Relaxed structures from a DFT study of Be on Si's site in SiC (P63mc)

They can include metastable forms and reference structures, such as a clean host or a free molecule. Learned potentials proposed many of the starting structures, and made any amorphous part.

A periodic cell (BeC200Si199, net moment 2 μB), relaxed in r2SCAN:
400
Lattice="15.3893 0 0 -7.6947 13.3275 0 0 0 20.1545" pbc="T T T"
Si 0.001 0 -0.001
Si 3.081 0.002 -0.001
Si 6.155 0.011 0.009
Si 9.23 0.002 -0.001
Si 12.31 0 -0.001
Si -1.539 2.664 -0.001
Si 1.544 2.664 -0.001
Si 4.626 2.66 0.009
Si 7.685 2.66 0.009
Si 10.767 2.664 -0.001
Si 0.001 5.33 0.001
Si 3.081 5.327 -0.001
Si 6.155 5.327 -0.001
Si 9.23 5.327 -0.001
Si 12.31 5.33 0.001
Si -4.619 7.998 -0.001
Si -1.539 7.998 0.001
Si 1.54 7.998 -0.001
Si 4.617 7.996 -0.001
Si 7.694 7.996 -0.001
Si -6.156 10.663 -0.001
Si -3.077 10.667 -0.001
Si -0.002 10.667 -0.001
Si 3.077 10.663 -0.001
Si 6.155 10.662 0
C -0.001 -0.001 1.889
C 12.312 -0.001 1.889
C -1.539 2.666 1.889
C 1.539 2.666 1.888
C 4.586 2.683 1.864
C 7.725 2.683 1.864
C 10.771 2.666 1.888
C -3.079 5.331 1.89
C 0 5.331 1.89
C 3.078 5.33 1.888
C 6.155 5.335 1.888
C 9.233 5.33 1.888
C -4.616 7.996 1.889
C -1.539 7.997 1.89
C 1.538 7.996 1.889
C 4.617 7.998 1.889
C 7.694 7.998 1.889
C -6.157 10.662 1.889
C -3.078 10.663 1.888
C -0.001 10.663 1.888
C 3.079 10.662 1.889
C 6.155 10.662 1.889
C -4.62 13.326 1.888
C -1.539 13.293 1.864
C 1.542 13.326 1.888
Si 0.002 1.771 2.524
Si 3.101 1.77 2.528
Si 9.21 1.77 2.527
Si 12.309 1.771 2.524
Si -1.539 4.442 2.522
Si 1.543 4.44 2.523
Si 4.635 4.426 2.528
Si 7.676 4.426 2.527
Si 10.768 4.44 2.523
Si -3.079 7.108 2.522
Si 0 7.108 2.522
Si 3.084 7.109 2.524
Si 6.155 7.108 2.522
Si 9.227 7.109 2.524
Si -4.621 9.778 2.524
Si -1.539 9.779 2.523
Si 1.543 9.778 2.524
Si 4.618 9.774 2.521
Si 7.693 9.774 2.521
Si -6.156 12.439 2.522
Si 3.078 12.439 2.522
Si 6.155 12.438 2.521
Si -3.073 12.463 2.527
Si -0.006 12.463 2.527
Be 6.156 1.777 2.624
C 0 1.777 4.417
C 3.079 1.775 4.417
C 6.155 1.777 4.411
C 9.232 1.775 4.417
C 12.311 1.777 4.417
C -1.539 4.443 4.416
C 1.54 4.442 4.416
C 4.619 4.442 4.417
C 7.692 4.442 4.417
C 10.771 4.442 4.416
C -3.078 7.108 4.416
C 0 7.108 4.416
C 3.078 7.108 4.417
C 6.155 7.108 4.416
C 9.233 7.108 4.417
C -4.617 9.774 4.417
C -1.539 9.775 4.416
C 1.539 9.774 4.417
C 4.617 9.774 4.416
C 7.694 9.774 4.416
C -6.156 12.439 4.416
C -3.079 12.441 4.417
C 0.001 12.441 4.417
C 3.078 12.439 4.416
C 6.155 12.439 4.416
Si 0 0 5.041
Si 3.08 0.002 5.041
Si 6.155 0.027 5.029
Si 9.231 0.002 5.041
Si 12.311 0 5.041
Si -1.539 2.666 5.04
Si 1.543 2.665 5.04
Si 4.64 2.652 5.029
Si 7.671 2.652 5.029
Si 10.767 2.665 5.04
Si -3.079 5.331 5.04
Si 0.001 5.331 5.04
Si 3.081 5.327 5.04
Si 6.155 5.328 5.041
Si 9.23 5.327 5.04
Si -4.617 7.997 5.04
Si -1.539 7.998 5.04
Si 1.538 7.997 5.04
Si 4.617 7.996 5.041
Si 7.694 7.996 5.041
Si -6.156 10.663 5.041
Si -3.076 10.667 5.04
Si -0.002 10.667 5.04
Si 3.078 10.663 5.041
Si 6.155 10.662 5.04
C 0 0 6.929
C 3.077 0 6.929
C 9.233 0 6.929
C 12.311 0 6.929
C -1.539 2.666 6.928
C 1.539 2.666 6.928
C 4.614 2.667 6.929
C 7.697 2.667 6.929
C 10.772 2.666 6.928
C -3.078 5.331 6.928
C 0 5.331 6.928
C 3.078 5.331 6.928
C 6.155 5.331 6.929
C 9.233 5.331 6.928
C -4.617 7.997 6.928
C -1.539 7.997 6.928
C 1.539 7.997 6.928
C 4.617 7.997 6.929
C 7.694 7.997 6.929
C -6.156 10.662 6.929
C -3.078 10.662 6.928
C 0 10.662 6.928
C 3.078 10.662 6.929
C 6.155 10.662 6.929
C -1.539 13.324 6.929
Si 1.54 0.889 7.559
Si 4.619 0.89 7.557
Si 7.692 0.89 7.557
Si 10.771 0.889 7.559
Si 13.85 0.889 7.559
Si 0 3.554 7.559
Si 3.08 3.553 7.558
Si 6.155 3.551 7.557
Si 9.231 3.553 7.558
Si 12.311 3.554 7.559
Si -1.539 6.22 7.559
Si 1.539 6.219 7.559
Si 4.617 6.219 7.559
Si 7.694 6.219 7.559
Si 10.772 6.219 7.559
Si -3.078 8.886 7.559
Si 0 8.886 7.559
Si 3.078 8.885 7.559
Si 6.155 8.885 7.559
Si 9.233 8.885 7.559
Si -4.617 11.552 7.559
Si -1.539 11.553 7.558
Si 1.538 11.552 7.559
Si 4.616 11.551 7.559
Si 7.694 11.551 7.559
C 1.538 0.889 9.454
C 4.616 0.889 9.454
C 7.695 0.889 9.454
C 10.772 0.889 9.454
C 13.85 0.889 9.454
C 0 3.554 9.454
C 3.077 3.555 9.455
C 6.155 3.554 9.454
C 9.234 3.555 9.455
C 12.311 3.554 9.454
C -1.539 6.22 9.454
C 1.538 6.22 9.454
C 4.616 6.22 9.454
C 7.695 6.22 9.454
C 10.772 6.22 9.454
C -3.078 8.885 9.454
C 0 8.885 9.454
C 3.078 8.885 9.454
C 6.155 8.885 9.454
C 9.233 8.885 9.454
C -1.539 11.549 9.455
C -4.617 11.55 9.454
C 1.539 11.55 9.454
C 4.617 11.551 9.454
C 7.694 11.551 9.454
Si 0 0 10.077
Si 3.078 0.001 10.076
Si 6.155 0 10.076
Si 9.233 0.001 10.076
Si 12.311 0 10.077
Si -1.539 2.666 10.077
Si 1.539 2.666 10.077
Si 4.617 2.666 10.076
Si 7.694 2.666 10.076
Si 10.772 2.666 10.077
Si -3.078 5.331 10.077
Si 0 5.331 10.077
Si 3.078 5.331 10.077
Si 6.155 5.33 10.076
Si 9.233 5.331 10.077
Si -4.617 7.997 10.077
Si -1.539 7.997 10.077
Si 1.539 7.997 10.077
Si 4.616 7.996 10.077
Si 7.694 7.996 10.077
Si -6.156 10.662 10.077
Si -3.078 10.662 10.077
Si -0.001 10.662 10.077
Si 3.077 10.662 10.077
Si 6.155 10.662 10.077
C 0 0 11.966
C 3.077 0 11.966
C 6.155 0 11.966
C 9.234 0 11.966
C 12.311 0 11.966
C -1.539 2.666 11.966
C 1.538 2.666 11.966
C 4.616 2.666 11.966
C 7.695 2.666 11.966
C 10.773 2.666 11.966
C -3.078 5.331 11.966
C 0 5.331 11.966
C 3.077 5.332 11.966
C 6.155 5.332 11.966
C 9.233 5.332 11.966
C -4.617 7.997 11.966
C -1.539 7.997 11.966
C 1.539 7.997 11.966
C 4.617 7.997 11.966
C 7.694 7.997 11.966
C -6.156 10.662 11.966
C -3.078 10.662 11.966
C 0 10.662 11.966
C 3.078 10.662 11.966
C 6.155 10.662 11.967
Si 0 1.777 12.596
Si 3.078 1.777 12.596
Si 6.155 1.777 12.595
Si 9.233 1.777 12.596
Si 12.311 1.777 12.596
Si -1.539 4.443 12.596
Si 1.539 4.443 12.596
Si 4.617 4.443 12.596
Si 7.694 4.443 12.596
Si 10.772 4.443 12.596
Si -3.078 7.108 12.596
Si 0 7.108 12.596
Si 3.078 7.108 12.596
Si 6.155 7.108 12.596
Si 9.233 7.108 12.596
Si -4.617 9.774 12.596
Si -1.539 9.774 12.596
Si 1.539 9.774 12.596
Si 4.617 9.774 12.597
Si 7.694 9.774 12.597
Si -6.156 12.439 12.596
Si -3.078 12.439 12.596
Si 0 12.439 12.596
Si 3.078 12.439 12.596
Si 6.155 12.439 12.597
C -0.001 1.777 14.492
C 3.077 1.777 14.491
C 6.155 1.777 14.49
C 9.234 1.777 14.491
C 12.312 1.777 14.492
C -1.539 4.443 14.492
C 1.539 4.443 14.492
C 4.617 4.443 14.491
C 7.694 4.443 14.491
C 10.772 4.443 14.492
C -3.078 7.108 14.492
C 0 7.108 14.492
C 3.078 7.109 14.492
C 6.155 7.109 14.492
C 9.233 7.109 14.492
C -4.617 9.774 14.492
C -1.539 9.774 14.492
C 1.539 9.774 14.492
C 4.617 9.774 14.492
C 7.694 9.774 14.492
C -6.156 12.439 14.492
C -3.078 12.439 14.491
C 0 12.439 14.491
C 3.078 12.439 14.492
C 6.155 12.439 14.492
Si 0 0 15.115
Si 3.077 0 15.114
Si 6.155 0 15.113
Si 9.234 0 15.114
Si 12.311 0 15.115
Si -1.539 2.666 15.115
Si 1.539 2.665 15.114
Si 4.617 2.666 15.113
Si 7.694 2.666 15.113
Si 10.772 2.665 15.114
Si -3.078 5.331 15.115
Si 0 5.331 15.115
Si 3.078 5.331 15.114
Si 6.155 5.331 15.114
Si 9.233 5.331 15.114
Si -4.617 7.997 15.115
Si -1.539 7.997 15.115
Si 1.539 7.997 15.115
Si 4.617 7.997 15.115
Si 7.694 7.997 15.115
Si -6.156 10.662 15.115
Si -3.079 10.662 15.114
Si 0 10.662 15.114
Si 3.078 10.662 15.115
Si 6.155 10.662 15.115
C 0 0 17.005
C 3.077 0 17.003
C 6.155 0 17.001
C 9.234 0 17.003
C 12.311 0 17.005
C -1.539 2.666 17.005
C 1.538 2.665 17.003
C 4.617 2.666 17.001
C 7.694 2.666 17.001
C 10.773 2.665 17.003
C -3.078 5.331 17.005
C 0 5.331 17.005
C 3.078 5.332 17.003
C 6.155 5.332 17.003
C 9.233 5.332 17.003
C -4.617 7.997 17.005
C -1.539 7.997 17.005
C 1.539 7.997 17.005
C 4.617 7.997 17.005
C 7.694 7.997 17.005
C -6.156 10.662 17.005
C -3.079 10.662 17.003
C 0.001 10.662 17.003
C 3.078 10.662 17.005
C 6.155 10.662 17.005
Si 1.539 0.888 17.634
Si 4.616 0.889 17.634
Si 7.695 0.889 17.634
Si 10.772 0.888 17.634
Si 13.85 0.888 17.635
Si 0 3.554 17.634
Si 3.078 3.554 17.632
Si 6.155 3.554 17.634
Si 9.233 3.554 17.632
Si 12.311 3.554 17.634
Si -1.539 6.22 17.635
Si 1.539 6.219 17.634
Si 4.617 6.22 17.634
Si 7.694 6.22 17.634
Si 10.772 6.219 17.634
Si -3.078 8.886 17.634
Si 0 8.886 17.634
Si 3.078 8.885 17.635
Si 6.155 8.885 17.635
Si 9.233 8.885 17.635
Si -4.617 11.551 17.634
Si -1.539 11.551 17.632
Si 1.539 11.551 17.634
Si 4.617 11.551 17.635
Si 7.694 11.551 17.635
C 1.539 0.888 19.53
C 4.616 0.888 19.525
C 7.695 0.888 19.525
C 10.772 0.888 19.53
C 13.85 0.888 19.531
C 0 3.554 19.531
C 3.076 3.555 19.523
C 6.155 3.555 19.525
C 9.235 3.555 19.523
C 12.311 3.554 19.531
C -1.539 6.22 19.532
C 1.539 6.22 19.531
C 4.617 6.22 19.53
C 7.694 6.22 19.53
C 10.772 6.22 19.531
C -3.078 8.886 19.531
C 0 8.886 19.531
C 3.078 8.885 19.531
C 6.155 8.885 19.531
C 9.233 8.886 19.531
C -1.539 11.549 19.523
C -4.617 11.551 19.53
C 1.539 11.551 19.53
C 4.617 11.551 19.531
C 7.694 11.551 19.531

A periodic cell (BeC200Si199, charge -1, net moment 1 μB), relaxed in r2SCAN:
400
Lattice="15.3893 0 0 -7.6947 13.3275 0 0 0 20.1545" pbc="T T T"
Si 0 0.001 0.002
Si 3.082 0.002 0.004
Si 6.158 0.007 0.04
Si 9.226 0.004 0.006
Si 12.308 0.002 0.002
Si -1.541 2.666 0.001
Si 1.541 2.664 0.001
Si 7.69 2.66 0.04
Si 10.766 2.668 0.003
Si -3.079 5.331 0.001
Si 0.001 5.331 0.001
Si 3.08 5.33 0.001
Si 6.156 5.326 0.004
Si 9.232 5.326 0.005
Si -4.616 7.996 0.002
Si -1.539 7.998 0.001
Si 1.538 7.998 0.001
Si 4.616 7.996 0.002
Si 7.695 7.995 0.002
Si -6.154 10.663 0.002
Si -3.074 10.666 0.005
Si -0.005 10.667 0.003
Si 3.074 10.664 0.002
Si 6.155 10.663 0.001
C 4.5 2.733 1.841
C 9.229 0.003 1.89
C 12.309 0 1.89
C -1.54 2.666 1.889
C 1.532 2.665 1.89
C 7.692 2.675 1.888
C 10.773 2.666 1.89
C -3.078 5.332 1.889
C 0.001 5.331 1.89
C 3.075 5.337 1.89
C 6.16 5.335 1.89
C 9.232 5.336 1.892
C -4.618 7.997 1.89
C -1.539 7.996 1.889
C 1.538 7.998 1.889
C 4.618 7.999 1.89
C 7.695 7.999 1.89
C -3.083 10.661 1.892
C 0 10.661 1.89
C 3.077 10.664 1.89
C 6.155 10.663 1.89
C 9.232 10.661 1.89
C -4.618 13.322 1.89
C -1.548 13.325 1.888
C 7.693 13.326 1.89
Si -0.004 1.774 2.522
Si 3.083 1.759 2.531
Si 9.201 1.789 2.513
Si 12.304 1.777 2.52
Si -1.54 4.443 2.519
Si 1.542 4.441 2.521
Si 4.634 4.447 2.531
Si 7.692 4.41 2.516
Si 10.767 4.442 2.517
Si -3.079 7.109 2.518
Si -0.001 7.109 2.519
Si 3.079 7.113 2.522
Si 6.159 7.106 2.52
Si 9.233 7.105 2.519
Si -4.614 9.775 2.519
Si -1.542 9.779 2.517
Si 1.535 9.779 2.52
Si 4.615 9.776 2.52
Si 7.695 9.774 2.519
Si -6.152 12.438 2.52
Si 3.068 12.445 2.519
Si 6.153 12.44 2.52
Si -3.051 12.458 2.516
Si -0.027 12.462 2.513
Be 6.33 1.676 2.597
C -0.001 1.777 4.417
C 3.077 1.774 4.419
C 6.156 1.777 4.421
C 9.23 1.779 4.414
C 12.31 1.778 4.416
C -1.539 4.443 4.416
C 1.54 4.442 4.416
C 4.619 4.444 4.419
C 7.694 4.444 4.416
C 10.772 4.443 4.415
C -3.078 7.108 4.415
C 0 7.108 4.416
C 3.077 7.109 4.417
C 6.155 7.11 4.416
C 9.233 7.109 4.416
C -4.618 9.774 4.416
C -1.54 9.774 4.415
C 1.537 9.775 4.416
C 4.615 9.775 4.416
C 7.693 9.774 4.416
C -6.157 12.439 4.416
C -3.079 12.438 4.416
C -0.004 12.441 4.414
C 3.075 12.441 4.415
C 6.154 12.44 4.416
Si 0 -0.001 5.037
Si 6.151 0.03 5.02
Si 9.224 0.005 5.031
Si 12.307 0.001 5.036
Si 4.647 2.648 5.016
Si 1.544 2.663 5.037
Si 7.666 2.655 5.02
Si 10.763 2.664 5.034
Si 13.848 2.665 5.037
Si 0.001 5.331 5.037
Si 3.083 5.328 5.037
Si 6.16 5.327 5.035
Si 9.228 5.327 5.034
Si 12.308 5.331 5.036
Si -4.618 7.997 5.036
Si -1.54 7.999 5.036
Si 1.538 7.999 5.037
Si 4.617 7.997 5.037
Si 7.694 7.996 5.037
Si -6.155 10.662 5.037
Si -3.078 10.669 5.034
Si -0.004 10.671 5.034
Si 3.075 10.665 5.036
Si 6.155 10.663 5.037
Si -4.611 13.326 5.035
C -0.001 0 6.928
C 3.077 0 6.929
C 9.232 0.001 6.926
C 12.31 0.001 6.928
C -1.54 2.666 6.928
C 1.538 2.666 6.928
C 4.613 2.668 6.926
C 7.697 2.669 6.93
C 10.772 2.667 6.927
C -3.078 5.331 6.928
C 0 5.331 6.928
C 3.077 5.332 6.928
C 6.155 5.332 6.929
C 9.234 5.332 6.928
C -4.617 7.997 6.928
C -1.54 7.997 6.928
C 1.538 7.997 6.928
C 4.616 7.997 6.928
C 7.694 7.997 6.928
C -6.156 10.662 6.928
C -3.079 10.662 6.928
C -0.001 10.662 6.927
C 3.077 10.663 6.928
C 6.155 10.663 6.928
C -1.54 13.324 6.93
Si 1.54 0.889 7.556
Si 4.62 0.891 7.552
Si 7.689 0.892 7.552
Si 10.768 0.89 7.555
Si 13.849 0.889 7.556
Si 6.155 3.55 7.552
Si 0 3.554 7.556
Si 3.082 3.552 7.554
Si 9.229 3.553 7.555
Si 12.309 3.554 7.556
Si -1.54 6.22 7.556
Si 1.539 6.22 7.556
Si 4.617 6.218 7.556
Si 7.694 6.218 7.556
Si 10.771 6.219 7.556
Si -3.079 8.887 7.556
Si -0.001 8.888 7.556
Si 3.077 8.886 7.556
Si 6.155 8.885 7.557
Si 9.233 8.885 7.557
Si -4.616 11.552 7.556
Si -1.54 11.555 7.555
Si 1.536 11.554 7.555
Si 4.615 11.552 7.556
Si 7.694 11.551 7.557
C 1.538 0.889 9.454
C 4.616 0.889 9.454
C 7.694 0.889 9.454
C 10.772 0.889 9.453
C 13.85 0.889 9.454
C -0.001 3.554 9.454
C 3.076 3.555 9.454
C 6.155 3.555 9.454
C 9.234 3.555 9.455
C 12.311 3.555 9.454
C -1.539 6.22 9.454
C 1.538 6.22 9.454
C 4.616 6.22 9.454
C 7.694 6.22 9.454
C 10.772 6.22 9.454
C -3.078 8.885 9.454
C -0.001 8.885 9.454
C 3.077 8.886 9.454
C 6.155 8.886 9.454
C 9.233 8.885 9.454
C -1.54 11.549 9.455
C -4.617 11.551 9.454
C 1.538 11.551 9.453
C 4.616 11.551 9.454
C 7.694 11.551 9.454
Si 0 0.001 10.076
Si 3.079 0.001 10.075
Si 6.155 0.001 10.074
Si 9.231 0.001 10.075
Si 12.31 0.001 10.076
Si -1.54 2.666 10.076
Si 1.539 2.666 10.076
Si 4.616 2.666 10.074
Si 7.694 2.666 10.074
Si 10.771 2.666 10.076
Si -3.079 5.331 10.076
Si -0.001 5.331 10.076
Si 3.077 5.331 10.075
Si 6.155 5.33 10.075
Si 9.233 5.331 10.076
Si -4.617 7.997 10.076
Si -1.539 7.997 10.076
Si 1.538 7.997 10.076
Si 4.616 7.997 10.076
Si 7.694 7.996 10.076
Si -6.156 10.663 10.076
Si -3.078 10.663 10.076
Si -0.001 10.663 10.076
Si 3.076 10.663 10.076
Si 6.155 10.663 10.076
C -0.001 0 11.966
C 3.077 0 11.966
C 6.155 0 11.966
C 9.233 0 11.966
C 12.311 0 11.966
C -1.539 2.666 11.966
C 1.538 2.666 11.966
C 4.616 2.666 11.966
C 7.694 2.666 11.966
C 10.772 2.666 11.966
C -3.078 5.331 11.966
C 0 5.331 11.966
C 3.077 5.332 11.966
C 6.155 5.332 11.966
C 9.233 5.332 11.967
C -4.617 7.997 11.966
C -1.539 7.997 11.966
C 1.538 7.997 11.966
C 4.616 7.997 11.966
C 7.694 7.997 11.966
C -6.156 10.662 11.966
C -3.079 10.662 11.967
C 0 10.662 11.966
C 3.077 10.663 11.966
C 6.155 10.662 11.966
Si 0 1.777 12.596
Si 3.078 1.777 12.596
Si 6.156 1.777 12.596
Si 9.233 1.777 12.597
Si 12.311 1.777 12.597
Si -1.54 4.443 12.597
Si 1.539 4.443 12.596
Si 4.617 4.442 12.596
Si 7.694 4.442 12.597
Si 10.772 4.443 12.597
Si -3.078 7.108 12.597
Si 0 7.108 12.597
Si 3.077 7.108 12.596
Si 6.155 7.108 12.597
Si 9.233 7.108 12.597
Si -4.617 9.774 12.597
Si -1.539 9.774 12.597
Si 1.538 9.774 12.597
Si 4.616 9.774 12.597
Si 7.694 9.774 12.597
Si -6.156 12.44 12.597
Si -3.078 12.44 12.597
Si -0.001 12.44 12.597
Si 3.077 12.44 12.597
Si 6.155 12.44 12.597
C -0.001 1.777 14.492
C 3.078 1.777 14.492
C 6.156 1.777 14.492
C 9.233 1.777 14.492
C 12.311 1.777 14.492
C -1.539 4.443 14.492
C 1.539 4.443 14.492
C 4.617 4.443 14.492
C 7.694 4.443 14.492
C 10.772 4.443 14.492
C -3.078 7.108 14.492
C 0 7.108 14.492
C 3.078 7.109 14.492
C 6.155 7.108 14.492
C 9.233 7.109 14.492
C -4.617 9.774 14.492
C -1.539 9.774 14.492
C 1.539 9.774 14.492
C 4.616 9.774 14.493
C 7.694 9.774 14.493
C -6.156 12.439 14.492
C -3.078 12.439 14.492
C 0 12.439 14.492
C 3.077 12.439 14.493
C 6.155 12.439 14.493
Si 0 0 15.117
Si 3.078 0 15.117
Si 6.156 0 15.118
Si 9.232 0.001 15.119
Si 12.311 0 15.117
Si -1.54 2.665 15.116
Si 1.539 2.665 15.115
Si 4.618 2.665 15.117
Si 7.694 2.665 15.118
Si 10.772 2.666 15.117
Si -3.079 5.331 15.117
Si 0 5.331 15.116
Si 3.078 5.331 15.115
Si 6.156 5.331 15.117
Si 9.233 5.331 15.117
Si -4.617 7.997 15.117
Si -1.539 7.997 15.117
Si 1.539 7.997 15.116
Si 4.617 7.997 15.117
Si 7.694 7.997 15.117
Si -6.156 10.662 15.117
Si -3.078 10.663 15.117
Si 0 10.663 15.117
Si 3.077 10.663 15.117
Si 6.155 10.662 15.117
C 0 0 17.005
C 3.078 0 17.004
C 6.156 0 17.004
C 9.232 0.001 17.005
C 12.311 0 17.005
C -1.539 2.666 17.005
C 1.538 2.665 17.003
C 4.618 2.665 17.004
C 7.695 2.665 17.004
C 10.772 2.666 17.004
C -3.078 5.331 17.005
C 0 5.331 17.005
C 3.078 5.332 17.003
C 6.156 5.331 17.004
C 9.233 5.332 17.004
C -4.617 7.997 17.005
C -1.539 7.997 17.005
C 1.539 7.997 17.005
C 4.616 7.997 17.005
C 7.694 7.997 17.005
C -6.156 10.662 17.005
C -3.078 10.662 17.004
C 0 10.662 17.004
C 3.077 10.663 17.005
C 6.155 10.662 17.005
Si 1.54 0.888 17.637
Si 4.619 0.886 17.64
Si 7.692 0.89 17.646
Si 10.77 0.889 17.639
Si 13.85 0.889 17.637
Si 0 3.554 17.636
Si 3.078 3.554 17.632
Si 6.159 3.553 17.64
Si 9.232 3.554 17.641
Si 12.31 3.554 17.637
Si -1.539 6.22 17.637
Si 1.539 6.22 17.636
Si 4.618 6.219 17.637
Si 7.695 6.219 17.638
Si 10.771 6.219 17.638
Si -3.078 8.886 17.638
Si -0.001 8.887 17.637
Si 3.077 8.886 17.637
Si 6.156 8.885 17.637
Si 9.234 8.885 17.637
Si -4.616 11.551 17.638
Si -1.539 11.552 17.641
Si 1.537 11.552 17.639
Si 4.616 11.551 17.637
Si 7.695 11.551 17.637
C 1.539 0.888 19.531
C 4.618 0.886 19.529
C 7.693 0.89 19.533
C 10.771 0.889 19.532
C 13.85 0.888 19.532
C 0 3.554 19.531
C 3.073 3.557 19.523
C 6.159 3.554 19.529
C 9.232 3.554 19.527
C 12.311 3.554 19.531
C -1.539 6.219 19.531
C 1.539 6.22 19.531
C 4.617 6.22 19.531
C 7.694 6.219 19.532
C 10.772 6.22 19.531
C -3.078 8.885 19.531
C 0 8.885 19.531
C 3.078 8.886 19.532
C 6.155 8.886 19.532
C 9.233 8.885 19.531
C -4.617 11.551 19.532
C -1.54 11.552 19.527
C 1.538 11.551 19.532
C 4.616 11.551 19.532
C 7.694 11.551 19.532
Si 4.628 2.659 20.147
